Relaxed point defects in Sr2HfO4 (P42/ncm)

Each is one defect in a periodic cell, named by the atoms that it adds and removes. Nearby atoms may have rearranged, and its site needn't be the most stable one. Unless it was free, the lattice is the bulk crystal's, which may come from another functional.

In in place of one Sr atom (Hf16InO64Sr31, charge +1), loosely relaxed in r2SCAN:
112
Lattice="11.6418 0 0 0 11.6418 0 0 0 12.5753" pbc="T T T"
Hf 8.776 0.043 0.036
Hf 5.821 2.899 0.016
Hf 2.902 5.819 0.016
Hf 8.741 5.841 0.017
Hf 5.842 8.74 0.017
Hf 0.044 8.773 0.035
O 10.064 7.465 0.076
O 7.467 10.062 0.077
O 4.273 1.505 0.16
O 1.507 4.271 0.162
O 4.415 4.413 0.284
O 10.294 4.47 0.342
O 4.472 10.292 0.341
O 10.622 10.62 0.578
Sr 2.83 2.826 1.839
Sr 5.977 0.108 1.856
Sr 8.68 2.87 1.861
Sr 5.886 5.886 1.874
Sr 0.108 5.978 1.856
Sr 8.624 8.62 1.896
Sr 2.875 8.677 1.861
O 2.297 0.094 2.021
In 0.154 0.153 2.011
O 0.098 2.296 2.021
O 8.47 0.31 2.052
O 6.093 2.712 2.056
O 8.454 6.035 2.057
O 2.712 6.091 2.056
O 0.313 8.471 2.052
O 6.037 8.454 2.057
O 11.425 11.422 4.06
O 3.139 3.14 4.219
O 8.967 3.173 4.243
O 11.41 5.518 4.213
O 3.173 8.967 4.243
O 8.992 8.993 4.213
O 5.522 11.405 4.214
O 5.576 5.572 4.265
Sr 5.746 2.997 4.432
Sr 11.533 2.954 4.418
Sr 3.001 5.746 4.432
Sr 8.802 5.72 4.432
Sr 5.72 8.798 4.432
Sr 11.578 8.823 4.402
Sr 2.958 11.533 4.418
Sr 8.827 11.578 4.402
O 1.448 1.446 5.94
O 7.27 1.449 5.953
O 1.452 7.268 5.953
O 7.274 7.272 5.975
O 10.198 1.446 6.213
O 10.182 7.269 6.24
Hf 8.73 8.728 6.237
O 1.448 10.197 6.214
O 7.27 10.18 6.24
Hf 0.008 0.006 6.29
O 4.358 1.447 6.298
Hf 2.907 2.905 6.28
Hf 8.726 2.899 6.286
O 1.449 4.357 6.297
O 7.273 4.354 6.325
Hf 5.818 5.816 6.313
Hf 11.636 5.817 6.26
O 4.356 7.271 6.326
Hf 2.901 8.724 6.287
Hf 5.818 11.635 6.26
O 10.2 10.198 6.506
O 4.359 4.357 6.611
O 10.184 4.356 6.595
O 4.358 10.182 6.596
Sr 2.853 0.073 8.131
Sr 5.897 2.798 8.138
Sr 0.073 2.852 8.131
Sr 2.8 5.896 8.138
Sr 8.674 5.924 8.132
Sr 5.926 8.671 8.131
Sr 8.656 0.026 8.161
Sr 0.027 8.653 8.162
O 0.223 0.222 8.289
O 6.092 0.218 8.316
O 2.636 2.635 8.324
O 8.512 2.596 8.33
O 0.219 6.089 8.316
O 2.597 8.511 8.33
O 8.524 8.522 8.295
O 6.087 6.085 8.359
O 5.556 3.083 10.536
O 11.465 3.222 10.518
O 3.083 5.552 10.536
O 9.019 5.641 10.538
O 5.644 9.018 10.537
O 3.223 11.461 10.517
O 11.296 9.011 10.582
O 9.012 11.293 10.582
Sr 2.967 2.965 10.703
Sr 8.771 3.034 10.695
Sr 5.719 5.718 10.729
Sr 11.568 5.769 10.698
Sr 8.746 8.744 10.69
Sr 3.036 8.768 10.695
Sr 11.545 11.545 10.712
Sr 5.77 11.567 10.699
O 1.393 1.391 12.206
O 7.196 1.35 12.287
O 1.351 7.195 12.287
O 7.194 7.193 12.284
O 10.004 1.66 12.41
O 1.661 10.002 12.41
Hf 11.618 2.89 12.522
O 7.349 4.298 12.527
O 4.3 7.347 12.526
Hf 2.893 11.617 12.521

In in place of one Sr atom (Hf16InO64Sr31, charge -1), loosely relaxed in r2SCAN:
112
Lattice="11.6418 0 0 0 11.6418 0 0 0 12.5753" pbc="T T T"
O 7.267 4.367 0.019
Hf 8.735 5.812 0.009
O 4.371 7.264 0.021
Hf 5.817 8.733 0.008
Hf 11.635 8.726 0.033
Hf 8.729 11.631 0.035
O 10.064 10.06 0.213
O 4.353 4.351 0.287
O 10.17 4.351 0.293
O 4.354 10.166 0.293
Sr 8.628 2.819 1.849
Sr 2.817 8.63 1.849
Sr 5.816 0.081 1.857
Sr 2.859 2.864 1.856
Sr 0.091 5.806 1.857
Sr 5.892 5.883 1.853
Sr 8.637 8.64 1.869
O 2.91 0.313 2.043
O 8.38 0.252 2.047
O 6.019 2.674 2.038
O 0.31 2.901 2.044
O 2.683 6.023 2.039
O 0.25 8.373 2.045
In 0.132 0.127 2.124
O 8.483 6.059 2.062
O 6.057 8.475 2.062
O 3.153 3.146 4.246
O 9.003 3.115 4.241
O 5.557 5.557 4.231
O 3.125 8.998 4.239
O 11.386 5.558 4.253
O 9.011 9.004 4.251
O 5.56 11.388 4.254
Sr 5.734 2.981 4.421
Sr 11.577 2.977 4.428
Sr 2.981 5.725 4.42
Sr 8.825 5.721 4.427
Sr 5.729 8.825 4.425
Sr 11.581 8.824 4.398
O 11.402 11.411 4.359
Sr 2.982 11.571 4.428
Sr 8.823 11.574 4.398
O 7.283 7.277 5.941
O 7.28 1.449 5.969
O 1.461 1.455 6.019
O 1.456 7.273 5.966
O 4.371 1.457 6.282
Hf 2.914 2.91 6.293
Hf 8.733 2.905 6.297
O 1.457 4.363 6.284
O 7.278 4.365 6.259
Hf 0 5.82 6.289
Hf 5.827 5.825 6.27
O 4.37 7.28 6.254
O 10.192 7.278 6.294
Hf 2.906 8.731 6.294
Hf 8.739 8.735 6.298
O 7.278 10.185 6.295
Hf 5.824 11.639 6.291
Hf 0.002 0 6.387
O 10.188 1.457 6.359
O 1.454 10.182 6.352
O 4.37 4.371 6.595
O 10.182 4.366 6.608
O 4.366 10.182 6.607
O 10.186 10.186 6.674
Sr 2.851 0.091 8.173
Sr 8.629 0.089 8.172
Sr 0.091 2.845 8.174
Sr 5.895 2.84 8.152
Sr 2.846 5.897 8.153
Sr 8.641 5.897 8.151
Sr 0.089 8.623 8.17
Sr 5.896 8.636 8.152
O 6.055 0.252 8.338
O 2.689 2.688 8.34
O 8.451 2.681 8.335
O 0.26 6.05 8.337
O 6.068 6.065 8.317
O 2.68 8.453 8.333
O 8.462 8.462 8.334
O 0.278 0.271 8.414
O 5.605 3.203 10.509
O 11.381 3.176 10.523
O 3.206 5.6 10.51
O 8.934 5.582 10.527
O 5.584 8.931 10.527
O 11.401 8.94 10.529
O 3.181 11.378 10.522
O 8.945 11.398 10.531
Sr 3.01 3.005 10.718
Sr 8.8 2.987 10.723
Sr 11.546 5.74 10.727
Sr 5.763 5.761 10.708
Sr 2.989 8.796 10.723
Sr 8.818 8.814 10.727
Sr 5.743 11.542 10.728
Sr 11.535 11.53 10.775
O 1.486 1.483 12.214
O 7.26 1.454 12.254
O 1.457 7.258 12.255
O 7.293 7.29 12.295
O 4.378 1.444 12.482
O 10.106 1.519 12.511
Hf 5.819 2.901 12.549
O 1.447 4.374 12.479
O 1.521 10.103 12.508
Hf 11.64 2.881 12.573
Hf 2.903 5.816 12.55
O 10.221 7.217 12.567
O 7.22 10.218 12.565
Hf 2.884 11.635 12.572

In in place of one Sr atom (Hf16InO64Sr31, atomic moments summing to 0.7 μB), loosely relaxed in r2SCAN:
112
Lattice="11.6418 0 0 0 11.6418 0 0 0 12.5753" pbc="T T T"
Hf 5.817 2.895 0.005
O 7.275 4.348 0.009
Hf 2.898 5.815 0.006
Hf 8.736 5.807 0.013
O 10.206 7.228 0.001
O 4.351 7.273 0.008
Hf 5.809 8.732 0.014
Hf 11.629 8.738 0.029
O 7.231 10.202 0.002
Hf 8.741 11.626 0.028
O 4.331 1.45 0.067
O 1.453 4.328 0.068
O 10.083 10.08 0.209
O 4.366 4.364 0.294
O 10.195 4.341 0.357
O 4.345 10.193 0.357
Sr 5.897 0.081 1.849
Sr 0.079 5.898 1.849
Sr 8.642 2.807 1.853
Sr 2.875 2.869 1.855
Sr 5.89 5.892 1.863
Sr 2.814 8.636 1.853
Sr 8.648 8.64 1.855
O 8.4 0.247 2.043
O 0.254 8.398 2.043
O 2.513 0.264 2.07
O 0.269 2.511 2.071
O 6.046 2.685 2.062
O 2.683 6.039 2.062
O 8.472 6.055 2.06
O 6.062 8.474 2.06
In 0.318 0.314 2.161
O 8.989 3.135 4.237
O 3.15 3.151 4.249
O 11.408 5.525 4.231
O 5.574 5.565 4.248
O 3.135 8.99 4.237
O 9.016 9.02 4.219
O 5.532 11.401 4.231
O 11.519 11.514 4.223
Sr 5.742 2.989 4.435
Sr 2.998 5.744 4.434
Sr 8.822 5.723 4.424
Sr 5.721 8.812 4.424
Sr 11.587 8.853 4.388
Sr 8.86 11.59 4.389
Sr 11.563 2.98 4.467
Sr 2.987 11.564 4.467
O 7.288 1.444 5.959
O 1.471 1.466 6.024
O 1.449 7.283 5.958
O 7.288 7.282 5.951
O 4.378 1.464 6.304
O 10.207 1.461 6.295
Hf 2.924 2.919 6.305
Hf 8.734 2.905 6.292
O 1.464 4.372 6.302
O 7.284 4.365 6.285
Hf 0.001 5.826 6.271
Hf 5.831 5.828 6.291
O 4.371 7.283 6.287
O 10.191 7.278 6.253
Hf 2.909 8.73 6.292
Hf 8.741 8.737 6.255
O 1.461 10.201 6.292
O 7.278 10.185 6.252
Hf 5.828 11.64 6.271
Hf 0.022 0.02 6.363
O 4.376 4.374 6.615
O 10.19 4.362 6.593
O 4.363 10.189 6.593
O 10.207 10.207 6.559
Sr 8.638 0.062 8.147
Sr 0.064 8.635 8.147
Sr 2.87 0.089 8.167
Sr 5.9 2.82 8.153
Sr 0.091 2.866 8.167
Sr 2.824 5.898 8.153
Sr 8.668 5.913 8.151
Sr 5.914 8.663 8.152
O 6.068 0.226 8.327
O 8.476 2.645 8.331
O 0.23 6.064 8.327
O 6.092 6.087 8.337
O 2.647 8.473 8.33
O 8.514 8.512 8.311
O 0.256 0.251 8.369
O 2.678 2.676 8.353
O 5.572 3.14 10.531
O 11.399 3.205 10.534
O 3.142 5.569 10.531
O 8.962 5.56 10.535
O 11.391 8.92 10.518
O 5.564 8.959 10.535
O 3.207 11.396 10.533
O 8.924 11.386 10.518
Sr 3.001 2.997 10.727
Sr 8.78 2.97 10.719
Sr 5.746 5.744 10.724
Sr 11.55 5.777 10.726
Sr 2.974 8.777 10.719
Sr 8.81 8.805 10.729
Sr 5.779 11.548 10.727
Sr 11.518 11.514 10.764
O 1.454 1.451 12.181
O 7.244 1.437 12.275
O 1.44 7.241 12.275
O 7.275 7.272 12.288
O 10.11 1.504 12.476
Hf 11.628 2.872 12.537
O 1.508 10.106 12.476
Hf 2.876 11.625 12.537
